Relaxed structures from a DFT study of interstitial Cl at the basal ⟨a⟩ edge dislocation in Ru (P63/mmc)

They can include metastable forms and reference structures, such as a clean host or a free molecule. Learned potentials proposed many of the starting structures, and made any amorphous part.

The defect in the dipole's cell (ClRu744), relaxed in PBEsol with the first 500 atoms held:
745
Lattice="41.8698 0 0 0.0729 25.5336 2.3305 0 0 9.3219" pbc="T T T"
Ru 9.901 5.577 0.554
Ru 4.471 1.298 0.74
Ru 15.733 1.311 0.733
Ru 7.262 1.406 0.698
Ru 10.095 1.443 0.69
Ru 12.938 1.419 0.696
Ru 4.173 5.471 0.749
Ru 16.022 5.474 0.738
Ru 7.103 5.578 0.681
Ru 13.245 5.621 0.669
Ru 37.989 0.869 0.803
Ru 21.319 1.009 0.784
Ru 40.768 1.008 0.784
Ru 1.676 1.15 0.764
Ru 18.534 1.159 0.763
Ru 29.698 4.915 0.788
Ru 32.416 4.92 0.789
Ru 26.981 4.971 0.786
Ru 35.134 4.976 0.785
Ru 24.264 5.072 0.781
Ru 37.849 5.077 0.781
Ru 21.541 5.201 0.775
Ru 40.57 5.202 0.775
Ru 1.43 5.335 0.768
Ru 18.815 5.339 0.767
Ru 8.628 3.496 1.405
Ru 11.547 3.532 1.365
Ru 0.19 3.17 1.537
Ru 20.036 3.173 1.536
Ru 2.963 3.311 1.514
Ru 17.249 3.324 1.504
Ru 5.788 3.47 1.456
Ru 14.428 3.473 1.461
Ru 31.063 7.032 1.546
Ru 25.691 7.139 1.548
Ru 28.376 7.061 1.546
Ru 33.751 7.065 1.547
Ru 36.436 7.144 1.549
Ru 38.963 11.541 1.546
Ru 36.548 2.911 1.566
Ru 22.799 3.031 1.552
Ru 39.3 3.033 1.553
Ru 23.013 7.254 1.551
Ru 39.115 7.257 1.551
Ru 20.35 7.39 1.56
Ru 41.782 7.389 1.557
Ru 2.553 7.53 1.575
Ru 17.712 7.539 1.58
Ru 5.15 7.698 1.622
Ru 15.136 7.723 1.636
Ru 20.576 11.691 1.563
Ru 41.578 11.687 1.561
Ru 2.316 11.837 1.58
Ru 17.971 11.848 1.583
Ru 4.92 11.984 1.602
Ru 15.368 11.998 1.605
Ru 7.533 12.089 1.621
Ru 10.146 12.115 1.636
Ru 12.755 12.094 1.623
Ru 41.43 16 1.55
Ru 2.19 16.139 1.56
Ru 18.112 16.15 1.561
Ru 4.835 16.262 1.568
Ru 7.493 16.35 1.574
Ru 15.468 16.273 1.569
Ru 10.153 16.38 1.577
Ru 12.812 16.356 1.575
Ru 7.663 7.888 1.708
Ru 12.62 7.874 1.74
Ru 10.159 7.818 1.769
Ru 11.422 5.6 2.842
Ru 8.68 5.588 2.918
Ru 8.665 1.425 3.028
Ru 11.523 1.447 3.008
Ru 14.332 1.374 3.049
Ru 5.598 5.536 3.048
Ru 39.378 0.937 3.123
Ru 0.287 1.079 3.105
Ru 19.927 1.083 3.104
Ru 3.072 1.224 3.084
Ru 17.135 1.235 3.081
Ru 5.876 1.366 3.051
Ru 28.34 4.937 3.118
Ru 31.057 4.91 3.119
Ru 33.775 4.941 3.117
Ru 25.622 5.018 3.114
Ru 36.492 5.023 3.114
Ru 22.904 5.135 3.109
Ru 39.209 5.138 3.109
Ru 0.062 5.268 3.103
Ru 20.179 5.269 3.102
Ru 2.804 5.402 3.094
Ru 17.424 5.408 3.087
Ru 14.637 5.551 3.055
Ru 33.728 9.185 3.083
Ru 25.753 9.265 3.088
Ru 36.386 9.271 3.089
Ru 23.11 9.389 3.096
Ru 39.031 9.393 3.096
Ru 20.483 9.535 3.108
Ru 41.662 9.532 3.106
Ru 2.405 9.682 3.123
Ru 17.877 9.694 3.126
Ru 38.906 13.695 3.076
Ru 20.646 13.848 3.094
Ru 41.514 13.845 3.095
Ru 2.259 13.991 3.11
Ru 18.035 14.002 3.112
Ru 4.883 14.128 3.126
Ru 15.413 14.139 3.127
Ru 7.516 14.218 3.138
Ru 12.781 14.225 3.141
Ru 10.149 14.255 3.145
Ru 41.309 18.143 3.099
Ru 2.106 18.274 3.105
Ru 18.208 18.285 3.106
Ru 4.784 18.389 3.108
Ru 15.529 18.399 3.109
Ru 7.47 18.469 3.11
Ru 10.157 18.503 3.111
Ru 12.845 18.476 3.11
Ru 41.029 22.362 3.119
Ru 1.918 22.499 3.104
Ru 18.419 22.509 3.104
Ru 4.67 22.621 3.091
Ru 15.664 22.633 3.09
Ru 7.418 22.709 3.08
Ru 10.166 22.745 3.076
Ru 12.916 22.717 3.08
Ru 4.992 9.849 3.151
Ru 15.295 9.866 3.158
Ru 7.577 9.971 3.202
Ru 10.145 9.992 3.228
Ru 12.716 9.982 3.209
Ru 10.095 3.496 3.707
Ru 12.965 3.523 3.729
Ru 4.374 3.387 3.818
Ru 15.847 3.402 3.819
Ru 7.219 3.535 3.766
Ru 6.004 24.78 3.836
Ru 14.339 24.794 3.835
Ru 8.776 24.852 3.818
Ru 11.563 24.857 3.816
Ru 37.924 2.969 3.89
Ru 21.42 3.101 3.875
Ru 40.679 3.101 3.876
Ru 1.574 3.241 3.858
Ru 18.645 3.248 3.851
Ru 29.719 7.038 3.877
Ru 32.407 7.041 3.877
Ru 27.032 7.095 3.877
Ru 35.094 7.098 3.878
Ru 24.351 7.192 3.88
Ru 37.776 7.198 3.88
Ru 21.679 7.32 3.885
Ru 40.451 7.322 3.884
Ru 1.236 7.458 3.894
Ru 19.028 7.463 3.896
Ru 3.858 7.61 3.922
Ru 16.419 7.627 3.931
Ru 37.652 11.47 3.869
Ru 21.881 11.614 3.884
Ru 40.271 11.614 3.884
Ru 1.012 11.762 3.901
Ru 19.273 11.769 3.903
Ru 3.618 11.914 3.922
Ru 16.671 11.926 3.925
Ru 6.225 12.043 3.942
Ru 14.065 12.057 3.946
Ru 40.121 15.926 3.873
Ru 0.873 16.07 3.886
Ru 19.427 16.079 3.886
Ru 3.511 16.205 3.895
Ru 16.792 16.215 3.895
Ru 6.163 16.311 3.901
Ru 14.141 16.321 3.902
Ru 8.823 16.374 3.906
Ru 11.482 16.376 3.906
Ru 0.649 20.329 3.881
Ru 3.369 20.455 3.876
Ru 16.955 20.466 3.876
Ru 6.086 20.557 3.871
Ru 8.803 20.618 3.868
Ru 11.521 20.618 3.868
Ru 14.239 20.567 3.871
Ru 39.541 24.381 3.892
Ru 0.451 24.524 3.873
Ru 19.899 24.53 3.872
Ru 3.228 24.663 3.855
Ru 17.116 24.674 3.852
Ru 6.408 7.809 3.983
Ru 13.884 7.835 4.021
Ru 8.841 12.116 3.961
Ru 11.449 12.112 3.962
Ru 8.9 7.882 4.086
Ru 11.399 7.853 4.086
Ru 10.269 5.571 5.209
Ru 13.051 5.58 5.301
Ru 21.319 1.009 5.445
Ru 40.768 1.008 5.445
Ru 1.677 1.151 5.426
Ru 18.533 1.158 5.423
Ru 4.471 1.296 5.399
Ru 15.732 1.314 5.398
Ru 7.263 1.408 5.362
Ru 10.099 1.441 5.35
Ru 12.938 1.415 5.354
Ru 29.699 4.918 5.45
Ru 32.417 4.917 5.449
Ru 26.981 4.971 5.446
Ru 35.133 4.976 5.447
Ru 24.264 5.072 5.442
Ru 37.85 5.078 5.442
Ru 21.542 5.2 5.436
Ru 40.57 5.203 5.437
Ru 1.424 5.335 5.429
Ru 18.805 5.34 5.428
Ru 4.2 5.466 5.408
Ru 16.055 5.485 5.403
Ru 6.974 5.611 5.356
Ru 27.08 9.217 5.416
Ru 32.398 9.161 5.412
Ru 35.058 9.222 5.416
Ru 24.429 9.324 5.422
Ru 37.711 9.328 5.423
Ru 21.794 9.461 5.431
Ru 40.349 9.462 5.431
Ru 1.101 9.605 5.444
Ru 19.177 9.613 5.447
Ru 40.21 13.77 5.416
Ru 0.951 13.918 5.433
Ru 19.341 13.926 5.434
Ru 3.57 14.062 5.449
Ru 0.77 18.21 5.434
Ru 3.444 18.335 5.437
Ru 16.87 18.346 5.438
Ru 6.126 18.435 5.439
Ru 14.188 18.442 5.44
Ru 8.813 18.493 5.441
Ru 11.502 18.498 5.441
Ru 0.54 22.431 5.442
Ru 3.295 22.563 5.428
Ru 17.041 22.574 5.428
Ru 6.044 22.671 5.416
Ru 8.793 22.734 5.408
Ru 11.54 22.739 5.406
Ru 14.29 22.681 5.415
Ru 37.99 0.869 5.463
Ru 3.703 9.761 5.466
Ru 16.585 9.782 5.469
Ru 6.28 9.925 5.505
Ru 14.003 9.938 5.516
Ru 16.725 14.076 5.45
Ru 6.198 14.183 5.463
Ru 8.833 14.246 5.474
Ru 14.098 14.19 5.466
Ru 11.465 14.251 5.474
Ru 8.864 9.995 5.552
Ru 11.425 9.997 5.553
Ru 8.654 3.524 6.037
Ru 5.778 3.46 6.131
Ru 11.563 3.492 6.06
Ru 14.411 3.491 6.104
Ru 10.173 24.868 6.145
Ru 36.549 2.911 6.227
Ru 22.8 3.03 6.213
Ru 39.301 3.033 6.214
Ru 0.189 3.17 6.199
Ru 20.034 3.174 6.195
Ru 2.968 3.313 6.171
Ru 17.253 3.323 6.17
Ru 31.063 7.032 6.207
Ru 25.691 7.139 6.209
Ru 28.375 7.061 6.207
Ru 33.75 7.065 6.208
Ru 36.436 7.144 6.209
Ru 23.013 7.254 6.212
Ru 39.115 7.258 6.212
Ru 20.35 7.39 6.219
Ru 41.782 7.389 6.219
Ru 2.556 7.528 6.234
Ru 17.717 7.541 6.242
Ru 38.963 11.541 6.207
Ru 20.576 11.691 6.224
Ru 41.578 11.687 6.222
Ru 2.316 11.837 6.241
Ru 17.971 11.849 6.244
Ru 41.43 15.999 6.211
Ru 2.19 16.139 6.221
Ru 18.112 16.15 6.222
Ru 4.835 16.262 6.229
Ru 7.493 16.349 6.235
Ru 15.468 16.273 6.23
Ru 10.152 16.38 6.238
Ru 12.812 16.356 6.235
Ru 41.158 20.264 6.215
Ru 2.01 20.394 6.209
Ru 18.316 20.404 6.209
Ru 4.727 20.509 6.204
Ru 15.597 20.52 6.204
Ru 7.445 20.594 6.2
Ru 10.162 20.626 6.198
Ru 12.879 20.6 6.2
Ru 40.931 24.453 6.213
Ru 1.84 24.595 6.194
Ru 18.507 24.604 6.193
Ru 4.617 24.726 6.174
Ru 15.727 24.736 6.174
Ru 7.388 24.823 6.159
Ru 12.949 24.831 6.153
Ru 5.148 7.696 6.282
Ru 15.139 7.734 6.302
Ru 4.92 11.984 6.263
Ru 15.369 11.998 6.266
Ru 7.533 12.088 6.28
Ru 10.145 12.115 6.297
Ru 12.755 12.094 6.286
Ru 10.139 7.82 6.431
Ru 7.669 7.877 6.381
Ru 12.633 7.89 6.387
Ru 8.727 5.606 7.514
Ru 11.46 5.591 7.553
Ru 3.073 1.223 7.745
Ru 17.135 1.237 7.741
Ru 5.872 1.363 7.715
Ru 8.673 1.441 7.674
Ru 11.529 1.432 7.689
Ru 14.325 1.382 7.705
Ru 5.578 5.539 7.727
Ru 14.614 5.551 7.693
Ru 33.728 9.184 7.744
Ru 25.753 9.266 7.749
Ru 38.906 13.695 7.737
Ru 7.418 22.709 7.742
Ru 10.167 22.744 7.737
Ru 12.915 22.716 7.74
Ru 39.378 0.937 7.785
Ru 0.286 1.079 7.766
Ru 19.926 1.083 7.765
Ru 28.34 4.937 7.779
Ru 31.057 4.91 7.78
Ru 33.775 4.941 7.779
Ru 25.622 5.018 7.775
Ru 36.492 5.023 7.775
Ru 22.904 5.135 7.77
Ru 39.209 5.138 7.77
Ru 0.06 5.268 7.764
Ru 20.178 5.269 7.763
Ru 2.807 5.401 7.752
Ru 17.427 5.41 7.752
Ru 36.386 9.271 7.75
Ru 23.109 9.389 7.757
Ru 39.031 9.393 7.757
Ru 20.483 9.535 7.768
Ru 41.662 9.532 7.768
Ru 2.405 9.682 7.783
Ru 17.878 9.694 7.788
Ru 4.992 9.846 7.812
Ru 15.296 9.871 7.82
Ru 20.646 13.849 7.755
Ru 41.515 13.844 7.756
Ru 2.259 13.991 7.771
Ru 18.035 14.002 7.772
Ru 4.883 14.127 7.786
Ru 15.413 14.14 7.789
Ru 7.516 14.219 7.8
Ru 12.781 14.225 7.801
Ru 10.149 14.255 7.806
Ru 41.309 18.143 7.761
Ru 2.105 18.275 7.767
Ru 18.207 18.285 7.767
Ru 4.785 18.389 7.769
Ru 15.53 18.399 7.77
Ru 7.469 18.47 7.771
Ru 10.158 18.503 7.772
Ru 12.845 18.476 7.771
Ru 41.028 22.362 7.781
Ru 1.919 22.499 7.765
Ru 18.419 22.508 7.765
Ru 4.671 22.622 7.751
Ru 15.664 22.633 7.752
Ru 7.572 9.978 7.861
Ru 10.147 9.992 7.889
Ru 12.711 9.979 7.872
Ru 7.233 3.523 8.403
Ru 10.09 3.501 8.373
Ru 12.978 3.547 8.415
Ru 21.419 3.101 8.536
Ru 40.678 3.101 8.538
Ru 1.576 3.241 8.517
Ru 18.647 3.249 8.515
Ru 4.365 3.387 8.488
Ru 15.836 3.402 8.469
Ru 29.719 7.039 8.538
Ru 32.407 7.04 8.538
Ru 27.032 7.094 8.539
Ru 35.094 7.1 8.539
Ru 24.351 7.193 8.541
Ru 37.776 7.197 8.541
Ru 21.679 7.32 8.545
Ru 40.451 7.322 8.545
Ru 37.652 11.469 8.53
Ru 21.881 11.613 8.545
Ru 40.271 11.614 8.545
Ru 40.12 15.926 8.534
Ru 0.873 16.071 8.547
Ru 19.428 16.078 8.547
Ru 0.649 20.33 8.542
Ru 3.37 20.455 8.537
Ru 16.956 20.466 8.537
Ru 6.086 20.557 8.532
Ru 8.803 20.615 8.529
Ru 11.521 20.622 8.529
Ru 14.238 20.566 8.532
Ru 0.45 24.524 8.534
Ru 19.899 24.531 8.533
Ru 3.229 24.663 8.515
Ru 17.116 24.675 8.513
Ru 6.003 24.781 8.498
Ru 8.778 24.85 8.479
Ru 14.338 24.793 8.495
Ru 11.565 24.858 8.479
Ru 37.923 2.969 8.551
Ru 1.237 7.458 8.554
Ru 19.03 7.463 8.559
Ru 3.858 7.607 8.583
Ru 16.42 7.631 8.595
Ru 1.012 11.762 8.562
Ru 19.273 11.769 8.564
Ru 3.618 11.912 8.583
Ru 16.671 11.928 8.587
Ru 6.224 12.047 8.604
Ru 8.841 12.112 8.62
Ru 11.449 12.118 8.625
Ru 14.064 12.053 8.607
Ru 3.511 16.204 8.556
Ru 16.792 16.216 8.557
Ru 6.163 16.312 8.562
Ru 14.141 16.32 8.564
Ru 8.823 16.373 8.567
Ru 11.483 16.377 8.567
Ru 39.541 24.382 8.554
Ru 6.411 7.811 8.66
Ru 13.888 7.837 8.66
Ru 8.905 7.877 8.739
Ru 11.405 7.865 8.753
Ru 27.08 9.218 10.076
Ru 32.398 9.162 10.073
Ru 35.058 9.221 10.077
Ru 24.429 9.323 10.083
Ru 37.71 9.328 10.084
Ru 21.794 9.461 10.093
Ru 40.349 9.461 10.092
Ru 1.102 9.605 10.105
Ru 19.177 9.613 10.107
Ru 3.701 9.763 10.126
Ru 16.581 9.779 10.133
Ru 40.21 13.77 10.077
Ru 0.951 13.918 10.094
Ru 19.341 13.926 10.095
Ru 3.57 14.063 10.11
Ru 16.725 14.075 10.112
Ru 6.198 14.181 10.124
Ru 8.833 14.248 10.134
Ru 11.465 14.249 10.136
Ru 14.098 14.192 10.126
Ru 0.77 18.21 10.094
Ru 3.444 18.335 10.098
Ru 16.87 18.346 10.099
Ru 6.126 18.434 10.101
Ru 14.188 18.444 10.101
Ru 8.813 18.495 10.102
Ru 11.502 18.497 10.102
Ru 0.54 22.431 10.102
Ru 3.295 22.563 10.089
Ru 17.041 22.575 10.089
Ru 6.044 22.671 10.077
Ru 8.793 22.735 10.068
Ru 11.541 22.739 10.069
Ru 14.289 22.68 10.076
Ru 6.283 9.923 10.167
Ru 14.004 9.938 10.177
Ru 8.863 10.001 10.21
Ru 11.424 9.991 10.218
Ru 4.617 24.724 10.837
Ru 15.725 24.739 10.833
Ru 7.392 24.823 10.816
Ru 12.953 24.833 10.817
Ru 10.167 24.869 10.807
Ru 41.159 20.264 10.876
Ru 2.01 20.394 10.87
Ru 18.316 20.404 10.87
Ru 4.728 20.509 10.865
Ru 15.597 20.52 10.865
Ru 7.445 20.593 10.861
Ru 10.162 20.626 10.859
Ru 12.88 20.6 10.861
Ru 40.932 24.453 10.874
Ru 1.84 24.595 10.855
Ru 18.506 24.604 10.854
Ru 29.673 0.633 0.793
Ru 26.89 0.72 0.781
Ru 32.448 0.674 0.796
Ru 35.233 0.773 0.799
Ru 24.099 0.87 0.787
Ru 28.432 11.293 1.541
Ru 31.071 11.262 1.538
Ru 33.71 11.312 1.538
Ru 25.8 11.391 1.545
Ru 36.339 11.415 1.541
Ru 28.471 15.522 1.522
Ru 31.054 15.488 1.516
Ru 33.636 15.564 1.542
Ru 25.894 15.651 1.547
Ru 36.213 15.714 1.544
Ru 23.325 15.841 1.549
Ru 38.81 15.854 1.546
Ru 28.312 2.802 1.561
Ru 31.052 2.775 1.564
Ru 33.798 2.829 1.56
Ru 25.564 2.901 1.552
Ru 23.181 11.534 1.552
Ru 20.727 16.002 1.556
Ru 28.571 17.644 3.003
Ru 30.985 17.589 3.02
Ru 31.062 0.631 3.125
Ru 28.279 0.659 3.117
Ru 33.847 0.726 3.13
Ru 25.49 0.802 3.12
Ru 36.621 0.824 3.129
Ru 22.705 0.942 3.114
Ru 31.068 9.147 3.089
Ru 28.407 9.172 3.09
Ru 28.449 13.42 3.078
Ru 31.067 13.392 3.077
Ru 33.686 13.445 3.076
Ru 25.842 13.534 3.081
Ru 36.292 13.564 3.078
Ru 23.245 13.686 3.086
Ru 33.495 17.735 3.057
Ru 26.047 17.842 3.069
Ru 36.052 17.875 3.087
Ru 23.476 17.996 3.089
Ru 38.667 18 3.097
Ru 20.853 18.147 3.1
Ru 32.768 22.028 3.145
Ru 26.674 22.071 3.104
Ru 35.546 22.118 3.135
Ru 23.924 22.232 3.12
Ru 38.303 22.233 3.123
Ru 21.157 22.372 3.108
Ru 29.759 21.844 3.287
Ru 27.737 19.878 3.848
Ru 26.94 2.845 3.889
Ru 29.682 2.772 3.893
Ru 32.423 2.795 3.893
Ru 35.178 2.871 3.893
Ru 24.18 2.966 3.882
Ru 27.115 11.331 3.869
Ru 29.751 11.269 3.866
Ru 32.39 11.276 3.865
Ru 35.026 11.358 3.869
Ru 24.49 11.46 3.877
Ru 29.765 15.501 3.855
Ru 32.35 15.512 3.859
Ru 27.189 15.593 3.86
Ru 34.918 15.647 3.873
Ru 24.621 15.759 3.877
Ru 37.508 15.782 3.876
Ru 22.032 15.923 3.882
Ru 31.718 19.841 3.941
Ru 34.406 19.962 3.926
Ru 25.066 20.057 3.902
Ru 37.131 20.073 3.9
Ru 22.356 20.202 3.882
Ru 39.822 20.192 3.89
Ru 19.661 20.338 3.882
Ru 31.181 24.042 3.891
Ru 28.286 24.083 3.872
Ru 25.464 24.247 3.88
Ru 34.007 24.166 3.896
Ru 36.788 24.264 3.896
Ru 22.67 24.388 3.878
Ru 29.664 0.623 5.447
Ru 24.099 0.871 5.449
Ru 29.737 9.149 5.419
Ru 29.759 13.38 5.404
Ru 32.381 13.401 5.404
Ru 27.143 13.462 5.403
Ru 34.99 13.499 5.407
Ru 24.542 13.604 5.412
Ru 37.596 13.629 5.41
Ru 21.944 13.767 5.421
Ru 29.782 17.577 5.355
Ru 32.236 17.643 5.365
Ru 27.323 17.721 5.38
Ru 34.773 17.793 5.408
Ru 24.766 17.906 5.411
Ru 37.356 17.938 5.426
Ru 22.167 18.074 5.426
Ru 39.987 18.067 5.429
Ru 19.53 18.216 5.433
Ru 28.013 22.027 5.419
Ru 22.529 22.299 5.442
Ru 39.673 22.298 5.449
Ru 19.787 22.442 5.437
Ru 26.9 0.725 5.463
Ru 32.445 0.675 5.468
Ru 35.231 0.771 5.462
Ru 29.68 20.139 5.48
Ru 31.439 21.978 5.462
Ru 34.145 22.07 5.473
Ru 25.326 22.159 5.458
Ru 36.937 22.172 5.46
Ru 28.316 2.799 6.222
Ru 31.048 2.774 6.223
Ru 33.798 2.827 6.223
Ru 25.564 2.9 6.217
Ru 28.432 11.291 6.198
Ru 31.071 11.262 6.195
Ru 33.71 11.309 6.198
Ru 25.801 11.391 6.203
Ru 36.339 11.415 6.202
Ru 23.182 11.533 6.213
Ru 28.477 15.517 6.175
Ru 31.061 15.473 6.17
Ru 33.634 15.575 6.196
Ru 25.907 15.672 6.196
Ru 36.211 15.716 6.205
Ru 23.327 15.842 6.211
Ru 38.811 15.853 6.207
Ru 20.728 16.001 6.216
Ru 26.432 19.965 6.24
Ru 35.749 20.024 6.241
Ru 23.731 20.132 6.22
Ru 38.477 20.13 6.225
Ru 21.011 20.27 6.214
Ru 29.728 24.016 6.179
Ru 32.622 24.12 6.239
Ru 26.856 24.178 6.227
Ru 35.402 24.213 6.224
Ru 24.063 24.318 6.208
Ru 38.178 24.326 6.224
Ru 21.28 24.463 6.206
Ru 33.087 19.882 6.287
Ru 31.069 9.146 7.75
Ru 28.447 13.407 7.735
Ru 31.071 13.374 7.735
Ru 33.688 13.446 7.735
Ru 25.838 13.528 7.735
Ru 36.293 13.562 7.739
Ru 23.244 13.686 7.746
Ru 28.534 17.546 7.713
Ru 31.023 17.503 7.697
Ru 33.499 17.722 7.733
Ru 26.043 17.817 7.721
Ru 36.058 17.867 7.749
Cl 29.769 19.701 7.661
Ru 31.051 0.629 7.784
Ru 28.296 0.657 7.784
Ru 33.843 0.718 7.791
Ru 25.498 0.791 7.782
Ru 36.618 0.824 7.789
Ru 22.708 0.941 7.775
Ru 28.406 9.172 7.751
Ru 23.47 17.993 7.751
Ru 38.667 18.001 7.757
Ru 20.853 18.147 7.76
Ru 29.695 22.002 7.756
Ru 32.759 22.002 7.808
Ru 26.71 22.067 7.792
Ru 35.546 22.121 7.796
Ru 23.916 22.231 7.773
Ru 38.304 22.234 7.784
Ru 21.159 22.372 7.771
Ru 26.942 2.841 8.547
Ru 24.183 2.963 8.542
Ru 27.114 11.33 8.531
Ru 29.751 11.263 8.528
Ru 32.392 11.276 8.527
Ru 35.026 11.356 8.529
Ru 24.489 11.457 8.537
Ru 29.768 15.452 8.515
Ru 32.35 15.505 8.519
Ru 27.182 15.564 8.521
Ru 34.923 15.64 8.533
Ru 24.615 15.753 8.538
Ru 37.51 15.782 8.536
Ru 22.03 15.922 8.544
Ru 25.058 20.057 8.543
Ru 22.356 20.201 8.543
Ru 19.66 20.339 8.543
Ru 31.156 24.03 8.544
Ru 25.466 24.236 8.542
Ru 22.672 24.39 8.538
Ru 29.684 2.778 8.555
Ru 32.421 2.792 8.553
Ru 35.177 2.87 8.552
Ru 34.425 19.959 8.586
Ru 37.132 20.071 8.56
Ru 39.825 20.192 8.552
Ru 28.306 24.041 8.57
Ru 34.004 24.152 8.56
Ru 36.787 24.265 8.556
Ru 27.702 19.832 8.678
Ru 31.79 19.777 8.721
Ru 29.749 17.574 10.022
Ru 29.737 9.152 10.083
Ru 29.757 13.377 10.071
Ru 32.379 13.395 10.069
Ru 27.142 13.455 10.07
Ru 34.989 13.497 10.068
Ru 24.54 13.6 10.071
Ru 37.596 13.629 10.071
Ru 21.943 13.766 10.082
Ru 32.26 17.59 10.051
Ru 27.281 17.662 10.052
Ru 34.771 17.79 10.071
Ru 24.758 17.908 10.07
Ru 37.359 17.936 10.085
Ru 22.164 18.075 10.089
Ru 39.987 18.067 10.091
Ru 19.529 18.216 10.094
Ru 34.163 22.06 10.13
Ru 25.299 22.154 10.1
Ru 36.926 22.174 10.12
Ru 22.544 22.299 10.107
Ru 39.674 22.298 10.111
Ru 19.784 22.443 10.097
Ru 28.274 21.911 10.206
Ru 31.275 21.948 10.156
Ru 26.419 19.967 10.89
Ru 35.772 20.015 10.902
Ru 23.729 20.131 10.88
Ru 38.471 20.133 10.885
Ru 21.007 20.273 10.873
Ru 29.746 24.015 10.906
Ru 26.899 24.128 10.86
Ru 32.587 24.092 10.876
Ru 35.402 24.211 10.888
Ru 24.066 24.317 10.872
Ru 38.173 24.326 10.884
Ru 21.283 24.461 10.865
Ru 32.964 19.936 10.951
Ru 30.203 19.821 11.072
